Relaxed surfaces of In4Ag9 (P-43m)

Miller indices refer to the conventional cell with roughly a = 10.0 Å. A slab's termination, or an adsorbate's site, needn't be the most stable one. Unless it was free, the lattice is the bulk crystal's, which may come from another functional.

A (110) slab (72 Ag and 32 In atoms), relaxed in RPBE with the first 36 atoms held:
104
Lattice="10.196 0 0 0 14.4193 0 0 0 27.0876" pbc="T T F"
Ag 6.166 7.21 11.45
In 1.25 0 11.707
In 1.937 4.732 11.932
In 1.937 9.687 11.932
Ag 6.958 2.498 12.02
Ag 6.958 11.921 12.02
Ag 8.459 0 12.396
Ag 3.238 2.081 12.437
In 8.259 5.216 12.416
Ag 3.324 7.21 12.448
In 8.259 9.203 12.416
Ag 3.238 12.338 12.437
Ag 0 2.571 12.51
Ag 5.098 4.642 12.507
Ag 5.098 9.777 12.507
Ag 0 11.848 12.51
Ag 0.295 7.21 12.57
In 5.44 0 12.678
In 5.44 7.21 14.41
Ag 0.295 0 14.518
Ag 3.324 0 14.639
Ag 5.098 2.568 14.581
Ag 0 4.638 14.577
Ag 0 9.781 14.577
Ag 5.098 11.852 14.581
In 8.259 1.993 14.671
Ag 3.238 5.128 14.651
Ag 8.459 7.21 14.692
Ag 3.238 9.291 14.651
In 8.259 12.426 14.671
Ag 6.958 4.712 15.067
Ag 6.958 9.707 15.067
In 1.937 2.477 15.155
In 1.937 11.942 15.155
In 1.25 7.21 15.381
Ag 6.166 0 15.638
In 5.467 0 7.113
In 8.319 5.197 7.294
In 8.319 9.223 7.294
Ag 3.385 2.072 7.443
Ag 0.228 7.21 7.385
Ag 3.385 12.348 7.443
In 1.281 0 7.525
Ag 10.071 2.655 7.452
Ag 4.99 4.607 7.515
Ag 3.35 7.21 7.546
Ag 4.99 9.812 7.515
Ag 10.071 11.764 7.452
Ag 8.533 0 7.583
In 1.929 4.707 7.572
In 1.929 9.712 7.572
Ag 6.982 2.494 7.73
Ag 6.982 11.926 7.73
Ag 6.193 7.21 8.312
Ag 3.516 0 9.84
In 8.908 1.824 9.933
Ag 1.746 2.443 9.901
In 4.82 2.654 9.947
Ag 9.993 4.633 9.912
Ag 6.916 4.707 9.901
Ag 6.916 9.713 9.901
Ag 9.993 9.786 9.912
In 4.82 11.765 9.947
Ag 1.746 11.977 9.901
In 8.908 12.595 9.933
Ag 6.516 0 9.989
Ag 4.021 5.685 9.976
Ag 1.475 7.21 9.967
Ag 8.696 7.21 9.963
Ag 4.021 8.735 9.976
Ag 1.475 0 17.12
Ag 8.696 0 17.125
Ag 4.021 1.525 17.112
In 4.82 4.556 17.141
Ag 6.516 7.21 17.099
In 4.82 9.864 17.141
Ag 4.021 12.894 17.112
Ag 6.916 2.503 17.187
Ag 9.993 2.576 17.175
Ag 1.746 4.767 17.187
In 8.908 5.385 17.154
Ag 3.516 7.21 17.247
In 8.908 9.034 17.154
Ag 1.746 9.652 17.187
Ag 9.993 11.843 17.175
Ag 6.916 11.916 17.187
Ag 6.193 0 18.775
Ag 6.982 4.716 19.358
Ag 6.982 9.703 19.358
Ag 3.35 0 19.542
In 1.929 2.502 19.515
Ag 8.533 7.21 19.504
In 1.929 11.917 19.515
Ag 4.99 2.603 19.572
Ag 10.071 4.555 19.636
Ag 3.385 5.138 19.645
In 1.281 7.21 19.563
Ag 3.385 9.281 19.645
Ag 10.071 9.865 19.636
Ag 4.99 11.816 19.572
Ag 0.228 0 19.703
In 8.319 2.013 19.794
In 8.319 12.406 19.794
In 5.467 7.21 19.975

A (110) slab with S added as an adsorbate (72 Ag, 32 In and 1 S atoms), relaxed in RPBE with the first 70 atoms held:
105
Lattice="10.196 0 0 0 14.4193 0 0 0 27.0876" pbc="T T F"
In 5.467 0 5.863
In 8.319 5.197 6.044
In 8.319 9.223 6.044
Ag 0.228 7.21 6.135
Ag 3.385 2.072 6.193
Ag 10.071 2.655 6.202
Ag 10.071 11.764 6.202
Ag 3.385 12.348 6.193
In 1.281 0 6.275
Ag 8.533 0 6.333
Ag 4.99 4.607 6.265
In 1.929 4.707 6.322
Ag 3.35 7.21 6.296
In 1.929 9.712 6.322
Ag 4.99 9.812 6.265
Ag 6.982 2.494 6.48
Ag 6.982 11.926 6.48
Ag 6.193 7.21 7.062
Ag 3.516 0 8.59
Ag 6.516 0 8.739
In 8.908 1.824 8.683
Ag 1.746 2.443 8.651
In 4.82 2.654 8.697
Ag 9.993 4.633 8.662
Ag 6.916 4.707 8.651
Ag 4.021 5.685 8.726
Ag 1.475 7.21 8.717
Ag 8.696 7.21 8.713
Ag 4.021 8.735 8.726
Ag 6.916 9.713 8.651
Ag 9.993 9.786 8.662
In 4.82 11.765 8.697
Ag 1.746 11.977 8.651
In 8.908 12.595 8.683
Ag 6.166 7.21 10.2
In 1.25 0 10.457
In 1.937 4.732 10.682
In 1.937 9.687 10.682
Ag 6.958 2.498 10.77
Ag 6.958 11.921 10.77
Ag 8.459 0 11.146
Ag 3.238 2.081 11.187
In 8.259 5.216 11.166
Ag 3.324 7.21 11.198
In 8.259 9.203 11.166
Ag 3.238 12.338 11.187
Ag 0 2.571 11.26
Ag 5.098 4.642 11.257
Ag 0.295 7.21 11.32
Ag 5.098 9.777 11.257
Ag 0 11.848 11.26
In 5.44 0 11.428
In 5.44 7.21 13.16
Ag 0.295 0 13.268
Ag 5.098 2.568 13.331
Ag 0 4.638 13.327
Ag 0 9.781 13.327
Ag 5.098 11.852 13.331
Ag 3.324 0 13.389
In 8.259 1.993 13.421
Ag 3.238 5.128 13.401
Ag 8.459 7.21 13.442
Ag 3.238 9.291 13.401
In 8.259 12.426 13.421
Ag 6.958 4.712 13.817
Ag 6.958 9.707 13.817
In 1.937 2.477 13.905
In 1.937 11.942 13.905
In 1.25 7.21 14.131
Ag 6.166 0 14.388
Ag 3.997 1.529 15.845
Ag 3.997 12.89 15.845
Ag 1.45 0 15.866
Ag 8.691 0 15.873
Ag 6.91 2.478 15.926
In 4.813 4.564 15.877
Ag 1.758 4.752 15.928
In 8.955 5.438 15.881
Ag 6.52 7.21 15.87
In 8.955 8.982 15.881
Ag 1.758 9.668 15.928
In 4.813 9.855 15.877
Ag 6.91 11.941 15.926
Ag 10.016 2.547 16.027
Ag 3.516 7.21 15.978
Ag 10.016 11.873 16.027
Ag 6.116 0 17.439
Ag 6.929 4.785 18.076
Ag 6.929 9.634 18.076
Ag 3.33 0 18.27
In 1.962 2.544 18.347
Ag 4.966 2.629 18.291
In 1.269 7.21 18.329
Ag 8.54 7.21 18.265
Ag 4.966 11.791 18.291
In 1.962 11.875 18.347
Ag 10.052 4.534 18.389
Ag 3.39 5.166 18.399
Ag 3.39 9.254 18.399
Ag 10.052 9.885 18.389
Ag 0.384 0 18.47
In 8.196 2.154 18.56
In 8.196 12.266 18.56
In 5.444 7.21 18.795
S 8.508 0 19.966

A (110) slab with S added as an adsorbate (72 Ag, 32 In and 1 S atoms), relaxed in RPBE with the first 70 atoms held:
105
Lattice="10.196 0 0 0 14.4193 0 0 0 27.0876" pbc="T T F"
In 5.467 0 5.863
In 8.319 5.197 6.044
In 8.319 9.223 6.044
Ag 0.228 7.21 6.135
Ag 3.385 2.072 6.193
Ag 10.071 2.655 6.202
Ag 10.071 11.764 6.202
Ag 3.385 12.348 6.193
In 1.281 0 6.275
Ag 8.533 0 6.333
Ag 4.99 4.607 6.265
In 1.929 4.707 6.322
Ag 3.35 7.21 6.296
In 1.929 9.712 6.322
Ag 4.99 9.812 6.265
Ag 6.982 2.494 6.48
Ag 6.982 11.926 6.48
Ag 6.193 7.21 7.062
Ag 3.516 0 8.59
Ag 6.516 0 8.739
In 8.908 1.824 8.683
Ag 1.746 2.443 8.651
In 4.82 2.654 8.697
Ag 9.993 4.633 8.662
Ag 6.916 4.707 8.651
Ag 4.021 5.685 8.726
Ag 1.475 7.21 8.717
Ag 8.696 7.21 8.713
Ag 4.021 8.735 8.726
Ag 6.916 9.713 8.651
Ag 9.993 9.786 8.662
In 4.82 11.765 8.697
Ag 1.746 11.977 8.651
In 8.908 12.595 8.683
Ag 6.166 7.21 10.2
In 1.25 0 10.457
In 1.937 4.732 10.682
In 1.937 9.687 10.682
Ag 6.958 2.498 10.77
Ag 6.958 11.921 10.77
Ag 8.459 0 11.146
Ag 3.238 2.081 11.187
In 8.259 5.216 11.166
Ag 3.324 7.21 11.198
In 8.259 9.203 11.166
Ag 3.238 12.338 11.187
Ag 0 2.571 11.26
Ag 5.098 4.642 11.257
Ag 0.295 7.21 11.32
Ag 5.098 9.777 11.257
Ag 0 11.848 11.26
In 5.44 0 11.428
In 5.44 7.21 13.16
Ag 0.295 0 13.268
Ag 5.098 2.568 13.331
Ag 0 4.638 13.327
Ag 0 9.781 13.327
Ag 5.098 11.852 13.331
Ag 3.324 0 13.389
In 8.259 1.993 13.421
Ag 3.238 5.128 13.401
Ag 8.459 7.21 13.442
Ag 3.238 9.291 13.401
In 8.259 12.426 13.421
Ag 6.958 4.712 13.817
Ag 6.958 9.707 13.817
In 1.937 2.477 13.905
In 1.937 11.942 13.905
In 1.25 7.21 14.131
Ag 6.166 0 14.388
Ag 1.464 0 15.872
Ag 8.707 0 15.858
Ag 4.02 1.516 15.85
Ag 6.912 2.496 15.923
Ag 9.983 2.59 15.908
Ag 1.777 4.771 15.949
In 8.898 5.412 15.886
Ag 3.549 7.209 15.901
Ag 6.494 7.209 15.878
In 8.897 9.007 15.886
Ag 1.777 9.649 15.948
Ag 9.982 11.829 15.906
Ag 6.911 11.923 15.924
Ag 4.02 12.903 15.85
In 4.832 4.565 15.967
In 4.832 9.853 15.969
Ag 6.207 0 17.518
In 1.246 7.209 18.042
Ag 7.036 4.665 18.133
Ag 7.038 9.756 18.133
Ag 3.376 0 18.28
In 1.935 2.468 18.283
Ag 5.007 2.578 18.322
Ag 10.066 4.505 18.347
Ag 8.559 7.21 18.289
Ag 10.068 9.914 18.346
Ag 5.006 11.841 18.322
In 1.934 11.953 18.282
Ag 0.239 0.002 18.461
Ag 3.318 5.033 18.464
Ag 3.314 9.388 18.465
In 8.315 1.977 18.565
In 8.317 12.443 18.564
In 5.726 7.212 18.932
S 3.358 7.21 19.929

A (110) slab (72 Ag and 32 In atoms), relaxed in RPBE with the first 70 atoms held:
104
Lattice="10.196 0 0 0 14.4193 0 0 0 27.0876" pbc="T T F"
In 5.467 0 5.863
In 8.319 5.197 6.044
In 8.319 9.223 6.044
Ag 0.228 7.21 6.135
Ag 3.385 2.072 6.193
Ag 10.071 2.655 6.202
Ag 10.071 11.764 6.202
Ag 3.385 12.348 6.193
In 1.281 0 6.275
Ag 8.533 0 6.333
Ag 4.99 4.607 6.265
In 1.929 4.707 6.322
Ag 3.35 7.21 6.296
In 1.929 9.712 6.322
Ag 4.99 9.812 6.265
Ag 6.982 2.494 6.48
Ag 6.982 11.926 6.48
Ag 6.193 7.21 7.062
Ag 3.516 0 8.59
Ag 6.516 0 8.739
In 8.908 1.824 8.683
Ag 1.746 2.443 8.651
In 4.82 2.654 8.697
Ag 9.993 4.633 8.662
Ag 6.916 4.707 8.651
Ag 4.021 5.685 8.726
Ag 1.475 7.21 8.717
Ag 8.696 7.21 8.713
Ag 4.021 8.735 8.726
Ag 6.916 9.713 8.651
Ag 9.993 9.786 8.662
In 4.82 11.765 8.697
Ag 1.746 11.977 8.651
In 8.908 12.595 8.683
Ag 6.166 7.21 10.2
In 1.25 0 10.457
In 1.937 4.732 10.682
In 1.937 9.687 10.682
Ag 6.958 2.498 10.77
Ag 6.958 11.921 10.77
Ag 8.459 0 11.146
Ag 3.238 2.081 11.187
In 8.259 5.216 11.166
Ag 3.324 7.21 11.198
In 8.259 9.203 11.166
Ag 3.238 12.338 11.187
Ag 0 2.571 11.26
Ag 5.098 4.642 11.257
Ag 0.295 7.21 11.32
Ag 5.098 9.777 11.257
Ag 0 11.848 11.26
In 5.44 0 11.428
In 5.44 7.21 13.16
Ag 0.295 0 13.268
Ag 5.098 2.568 13.331
Ag 0 4.638 13.327
Ag 0 9.781 13.327
Ag 5.098 11.852 13.331
Ag 3.324 0 13.389
In 8.259 1.993 13.421
Ag 3.238 5.128 13.401
Ag 8.459 7.21 13.442
Ag 3.238 9.291 13.401
In 8.259 12.426 13.421
Ag 6.958 4.712 13.817
Ag 6.958 9.707 13.817
In 1.937 2.477 13.905
In 1.937 11.942 13.905
In 1.25 7.21 14.131
Ag 6.166 0 14.388
Ag 9.956 2.633 15.84
Ag 6.527 7.272 15.838
In 4.778 9.927 15.839
Ag 8.7 0.005 15.862
Ag 1.46 0.072 15.874
Ag 4.03 1.517 15.861
Ag 1.767 4.759 15.875
In 8.914 5.444 15.908
In 8.912 9.072 15.916
Ag 6.936 11.921 15.921
Ag 4.015 12.91 15.862
Ag 6.908 2.496 15.963
In 4.858 4.6 15.964
Ag 3.531 7.211 15.97
Ag 1.74 9.625 15.974
Ag 10.041 11.884 16.057
Ag 6.184 0.035 17.533
Ag 6.83 9.562 18.075
Ag 7.18 4.527 18.191
In 1.83 2.363 18.28
Ag 4.909 2.651 18.306
Ag 0.026 4.612 18.345
Ag 8.53 7.182 18.261
In 2.073 11.738 18.348
Ag 5.052 11.844 18.34
Ag 3.342 14.365 18.29
Ag 3.15 5.092 18.419
In 1.28 7.356 18.354
Ag 3.626 9.163 18.389
Ag 9.943 9.939 18.435
Ag 0.237 14.08 18.436
In 8.53 1.877 18.488
In 5.487 6.903 18.705
In 8.107 12.336 18.652
